Relaxed structures: amorphous Fe65Hf20Co9Si6

A learned potential made each cell by melting and quenching, and DFT then relaxed it at 0 K.

A cell of the glass, with its volume free (Co8Fe64Hf20Si6), relaxed in r2SCAN:
98
Lattice="11.0243 0 0 0 11.0243 0 0 0 11.0243" pbc="T T T"
Hf 0.09 0.255 0.442
Si 0.925 6.858 0.421
Hf 8.541 9.776 0.376
Fe 2.045 2.099 0.53
Hf 4.268 4.05 0.473
Fe 4.608 8.502 0.69
Fe 9.634 7.105 0.794
Fe 8.571 1.295 1.265
Hf 2.92 10.495 1.444
Fe 6.906 7.633 1.48
Fe 0.317 8.96 1.541
Hf 5.8 10.954 1.451
Fe 6.489 5.007 1.689
Fe 10.805 5.055 1.692
Fe 8.557 3.655 1.858
Fe 4.594 6.443 1.92
Fe 2.56 7.903 1.937
Co 6.26 2.635 2.048
Fe 2.292 5.583 2.085
Fe 3.945 1.979 2.321
Co 10.622 2.316 2.278
Fe 1.698 3.45 2.437
Si 9.164 8.412 2.621
Fe 8.495 6.049 2.679
Fe 1.599 1.142 2.887
Si 7.778 10.901 3.085
Fe 4.689 8.727 3.192
Fe 4.68 4.318 3.307
Hf 10.451 10.77 3.519
Hf 0.263 7.035 3.581
Fe 8.563 2.071 3.666
Fe 6.107 6.429 3.738
Fe 1.947 9.307 3.733
Co 3.755 0.136 3.844
Fe 7.198 8.712 3.808
Fe 7.217 4.252 3.945
Fe 9.851 4.408 3.909
Fe 1.293 4.817 4.412
Hf 3.379 6.584 4.395
Hf 5.895 1.953 4.461
Fe 0.063 2.421 4.564
Hf 2.897 2.809 4.812
Fe 5.805 10.31 4.915
Fe 9.612 8.751 4.962
Fe 1.663 0.415 5.158
Fe 8.019 0.309 5.331
Hf 8.194 6.469 5.427
Fe 3.565 9.19 5.507
Si 5.718 7.867 5.604
Fe 0.737 9.347 5.745
Si 4.022 0.558 6.139
Hf 8.489 3.17 6.105
Hf 5.528 4.824 6.187
Fe 1.582 7.232 6.276
Fe 7.789 9.2 6.358
Hf 10.836 5.271 6.554
Hf 10.372 0.481 6.679
Fe 2.607 4.992 6.708
Fe 0.931 2.924 6.765
Fe 3.923 7.163 7.048
Fe 5.988 1.775 7.111
Fe 3.865 2.928 7.21
Fe 1.989 0.966 7.446
Fe 7.973 0.755 7.646
Hf 10.103 8.036 7.584
Hf 5.569 9.781 7.643
Fe 6.859 7.374 7.845
Fe 8.518 5.499 7.949
Hf 2.312 9.404 7.964
Fe 9.858 3.402 8.349
Fe 4.166 0.861 8.521
Co 7.577 3.061 8.655
Si 1.123 4.33 8.684
Fe 6.189 5.213 8.733
Fe 8.322 9.692 8.706
Fe 1.719 6.779 8.816
Fe 3.741 5.209 8.883
Co 10.768 10.528 9.016
Fe 0.541 1.831 9.104
Fe 5.286 3.02 9.134
Fe 4.248 7.827 9.272
Fe 2.801 2.78 9.372
Fe 6.538 0.507 9.68
Fe 9.049 1.146 9.743
Fe 10.498 5.888 9.654
Fe 8.303 7.498 9.785
Fe 2.218 0.307 9.884
Fe 10.748 8.504 10.135
Fe 4.333 10.173 10.097
Co 6.382 8.908 10.154
Fe 5.729 6.467 10.645
Fe 2.147 8.826 10.556
Hf 8.107 5.123 10.692
Co 4.365 1.457 10.918
Fe 7.03 2.585 10.894
Hf 10.385 3.193 10.917
Fe 1.693 4.677 10.886
Co 3.217 6.546 10.969

A cell of the glass, with its volume free (Co10Fe66Hf20Si6), relaxed in r2SCAN:
102
Lattice="11.164 0 0 0 11.164 0 0 0 11.164" pbc="T T T"
Fe 0.931 1.008 0.035
Fe 7.467 0.708 0.105
Fe 5.458 10.725 0.074
Fe 7.57 9.226 0.177
Fe 9.527 1.99 0.282
Fe 0.458 3.555 0.397
Fe 8.538 6.798 0.358
Hf 11.117 6.367 0.691
Fe 6.208 7.061 0.657
Fe 0.777 9.231 0.837
Fe 10.073 10.89 0.808
Fe 2.459 5.059 0.863
Fe 9.287 4.248 1.255
Fe 3.253 9.476 1.289
Fe 3.985 7.079 1.46
Fe 5.016 4.848 1.683
Co 5.649 9.065 1.769
Co 1.708 0.008 1.946
Hf 2.626 2.562 2.026
Hf 7.076 2.743 1.967
Fe 11.143 1.776 2.072
Fe 9.974 8.64 2.062
Fe 7.335 5.545 2.191
Co 1.856 7.169 2.223
Si 7.722 7.965 2.461
Hf 8.045 10.746 2.463
Hf 4.825 0.326 2.63
Fe 9.496 6.383 2.846
Hf 0.247 4.338 3.014
Co 5.616 6.934 3.128
Fe 10.735 10.812 3.323
Fe 9.247 1.973 3.404
Co 4.799 3.034 3.37
Fe 1.174 9.07 3.356
Fe 3.897 8.662 3.493
Fe 8.625 4.268 3.731
Hf 3.291 5.649 3.886
Fe 0.424 6.951 4.034
Fe 6.396 9.112 4.089
Fe 2.533 10.83 4.11
Co 6.158 4.772 4.167
Fe 6.784 0.27 4.432
Co 0.77 1.452 4.492
Fe 2.301 3.263 4.675
Fe 7.558 6.652 4.724
Hf 9.443 8.636 4.67
Fe 7.166 2.586 4.845
Co 3.838 1.532 4.941
Fe 9.822 5.803 5.168
Fe 10.284 3.11 5.364
Fe 5.173 7.337 5.411
Fe 4.62 10.097 5.366
Si 0.785 5 5.462
Fe 0.457 10.144 5.548
Hf 9.102 0.546 5.66
Hf 2.717 8.451 5.886
Hf 4.756 3.717 6.162
Fe 8.126 4.403 6.157
Fe 2.5 0.302 6.461
Hf 5.853 0.749 6.654
Hf 7.12 9.015 6.695
Fe 2.211 5.404 7.042
Fe 6.555 6.026 6.993
Hf 0.188 7.335 6.97
Fe 8.73 6.92 7.092
Hf 1.405 2.87 7.181
Si 4.257 6.1 7.323
Fe 9.951 9.609 7.278
Co 11.1 0.685 7.356
Fe 7.117 2.673 7.548
Fe 10.406 4.893 7.455
Fe 9.472 2.755 7.691
Fe 1.31 9.732 7.83
Co 5.056 8.043 7.951
Fe 3.896 1.877 8.262
Hf 4.001 10.267 8.39
Fe 3.487 4.102 8.578
Si 8.142 4.908 8.551
Fe 2.7 7.705 8.551
Fe 5.873 4.297 8.712
Hf 8.602 0.404 8.821
Fe 1.817 0.729 8.917
Fe 8.688 8.693 9.008
Fe 6.561 9.861 9.219
Fe 5.984 1.104 9.329
Fe 9.779 6.556 9.345
Fe 6.918 7.134 9.326
Si 11.023 2.159 9.423
Hf 1.203 5.328 9.385
Fe 0.486 8.131 9.537
Fe 10.952 10.546 9.677
Fe 7.772 2.849 9.963
Fe 9.842 4.266 10.031
Fe 2.307 2.81 10.19
Hf 4.419 5.929 10.158
Fe 2.216 9.783 10.2
Fe 4.72 8.558 10.447
Hf 4.911 2.868 10.934
Si 9.886 8.707 10.917
Fe 6.973 4.878 10.958
Fe 2.323 7.448 10.961
Fe 3.344 0.611 11.063

A cell of the glass, with its volume free (Co8Fe64Hf20Si6), relaxed in r2SCAN:
98
Lattice="11.0253 0 0 0 11.0253 0 0 0 11.0253" pbc="T T T"
Fe 6.385 9.249 0.022
Hf 3.401 2.182 0.285
Fe 2.228 6.558 0.302
Co 3.941 8.681 0.559
Fe 1.001 2.828 0.77
Fe 1.156 0.458 0.864
Fe 1.458 8.988 1.035
Fe 5.15 4.271 1.129
Fe 9.806 3.669 1.207
Hf 9.769 10.149 1.213
Fe 5.961 2.072 1.387
Fe 0.219 5.771 1.449
Fe 4.156 6.493 1.541
Co 9.417 7.495 1.468
Si 8.36 1.754 1.761
Fe 2.786 4.377 1.809
Hf 6.801 6.52 1.877
Fe 7.641 8.98 2.136
Fe 7.5 4.007 2.181
Fe 10.646 1.628 2.279
Hf 3.55 10.801 2.297
Fe 6.626 0.035 2.397
Fe 5.26 8.74 2.511
Co 9.285 5.553 2.727
Co 2.006 1.96 2.765
Si 0.595 3.82 2.877
Fe 2.771 8.306 2.984
Fe 0.836 10.744 3.132
Fe 4.266 2.364 3.164
Fe 1.892 6.024 3.203
Hf 0.163 8.084 3.285
Fe 5.439 4.353 3.478
Fe 9.074 0.478 3.574
Fe 9.308 3.193 3.767
Fe 8.717 7.8 3.958
Hf 6.922 2.22 4.297
Hf 4.33 6.49 4.269
Co 6.463 8.109 4.432
Fe 5.199 0.201 4.532
Fe 2.632 3.982 4.489
Fe 2.879 0.933 4.709
Hf 10.78 5.318 4.833
Hf 7.65 5.395 4.814
Fe 7.483 10.221 4.77
Fe 4.208 9.075 4.854
Hf 0.329 1.94 5.024
Si 10.063 10.095 5.025
Hf 1.703 9.729 5.528
Fe 1.713 6.947 5.697
Co 5.551 4.696 5.898
Fe 8.832 1.178 5.953
Fe 10.334 7.96 5.997
Hf 4.307 2.612 6.279
Fe 9.288 3.55 6.318
Fe 7.9 7.831 6.314
Fe 6.427 0.866 6.625
Fe 5.869 9.437 6.628
Fe 3.419 5.487 6.656
Fe 5.572 7.038 6.665
Fe 1.476 4.086 6.812
Fe 3.997 10.845 6.761
Fe 2.013 1.32 7.063
Fe 7.057 3.209 7.091
Fe 8.183 10.118 7.147
Fe 3.41 8.149 7.2
Hf 10.516 5.808 7.697
Hf 10.657 10.877 7.652
Fe 10.936 2.521 7.797
Si 0.903 8.207 7.794
Hf 7.467 5.794 8.143
Fe 2.175 10.223 8.231
Fe 4.91 4.727 8.275
Fe 9.367 8.178 8.26
Co 8.224 1.433 8.363
Fe 2.94 3.222 8.604
Fe 2.226 6.096 8.642
Fe 6.846 8.45 8.606
Co 3.864 0.905 8.842
Si 9.099 3.676 8.816
Fe 6.414 10.886 8.826
Fe 4.5 9.532 9.058
Hf 5.771 2.53 9.401
Fe 1.463 1.335 9.451
Fe 8.714 10.035 9.646
Fe 2.398 8.33 9.684
Hf 4.819 6.992 9.782
Hf 0.699 4.339 9.963
Fe 0.415 10.058 9.995
Hf 10.867 7.494 10.333
Hf 10.016 1.518 10.368
Fe 3.617 4.715 10.371
Fe 6.527 5.108 10.475
Fe 8.037 7.59 10.514
Si 2.802 10.537 10.566
Fe 7.868 3.173 10.848
Fe 9.031 5.41 10.797
Fe 7.42 0.61 10.923
Fe 5.081 0.148 10.997

A cell of the glass, with its volume free (Co10Fe66Hf20Si6), relaxed in r2SCAN:
102
Lattice="11.1655 0 0 0 11.1655 0 0 0 11.1655" pbc="T T T"
Fe 8.965 4.617 0.016
Si 9.994 2.387 0.16
Fe 10.369 8.166 0.26
Fe 7.774 9.213 0.265
Fe 2.254 2.978 0.544
Fe 1.415 9.682 0.515
Si 6.229 7.34 0.643
Hf 6.491 0.821 0.701
Fe 10.728 5.843 1.018
Fe 4.22 6.265 1.119
Fe 4.449 3.933 1.168
Fe 7.764 3.051 1.325
Fe 2.032 5.304 1.516
Fe 5.763 9.607 1.457
Si 3.86 1.598 1.741
Co 0.025 3.566 1.682
Hf 1.134 0.89 1.771
Fe 2.968 8.2 1.871
Fe 6.563 5.258 1.988
Co 3.462 10.454 1.998
Co 10.555 9.706 2.068
Fe 9.571 1.389 2.253
Fe 0.591 7.599 2.285
Hf 8.628 7.168 2.375
Hf 8.131 10.227 2.93
Fe 2.497 3.418 3.021
Fe 5.35 0.195 3.14
Fe 7.395 1.406 3.337
Fe 4.239 5.211 3.338
Hf 5.531 2.977 3.399
Hf 5.315 7.941 3.382
Hf 8.745 3.958 3.518
Hf 0.393 5.271 3.745
Co 2.664 6.851 3.744
Si 0.088 2.451 3.808
Hf 1.868 9.499 3.885
Fe 10.961 11.126 3.857
Fe 10.265 8.614 4.142
Hf 2.87 1.196 4.36
Fe 6.929 6.117 4.495
Fe 9.247 1.24 4.717
Fe 9.389 6.461 4.868
Fe 7.9 8.5 4.953
Fe 4.85 10.135 5.039
Fe 0.718 7.413 5.332
Co 7.057 10.973 5.311
Fe 3.617 3.689 5.362
Co 7.412 2.582 5.457
Si 4.62 6.246 5.454
Fe 1.23 3.414 5.61
Fe 5.889 4.246 5.692
Fe 2.272 5.637 5.742
Fe 9.674 10.254 5.753
Fe 9.986 3.159 5.854
Fe 3.196 8.182 5.898
Fe 0.345 0.895 6.017
Fe 5.229 1.531 6.125
Si 8.161 4.79 6.229
Fe 5.718 8.242 6.323
Fe 3.088 10.759 6.434
Fe 1.004 9.53 6.62
Fe 2.618 1.99 6.906
Fe 8.064 7.161 6.861
Hf 10.712 5.314 6.967
Fe 10.205 8.159 7.058
Fe 7.914 9.556 7.243
Hf 8.356 1.136 7.293
Fe 6.213 5.802 7.507
Fe 5.742 10.524 7.488
Fe 3.96 6.386 7.692
Fe 0.291 2.594 7.786
Fe 2.056 4.392 7.795
Fe 7.066 3.466 7.898
Hf 1.518 7.116 7.893
Hf 4.503 3.587 8.021
Co 10.194 10.549 8.133
Fe 1.445 0.174 8.244
Fe 3.927 0.784 8.489
Hf 3.4 9.246 8.632
Fe 9.31 3.701 8.7
Fe 8.368 5.874 8.772
Fe 6.139 1.5 8.93
Hf 6.431 8.092 9.086
Co 10.084 1.431 9.218
Fe 2.366 2.456 9.321
Fe 9.108 8.597 9.276
Fe 0.471 9.157 9.331
Fe 7.69 10.707 9.389
Fe 10.504 6.612 9.547
Fe 4.399 6.746 9.935
Co 5.314 10.61 10.009
Fe 7.973 2.294 10.08
Hf 0.473 4.27 10.098
Fe 3.228 4.712 10.249
Fe 0.887 0.964 10.346
Hf 6.31 4.739 10.378
Fe 4.504 2.299 10.531
Fe 3.197 0.216 10.881
Hf 1.8 7.168 10.853
Co 8.328 6.813 10.96
Hf 9.853 10.812 11.042
Fe 4.172 8.819 11.123
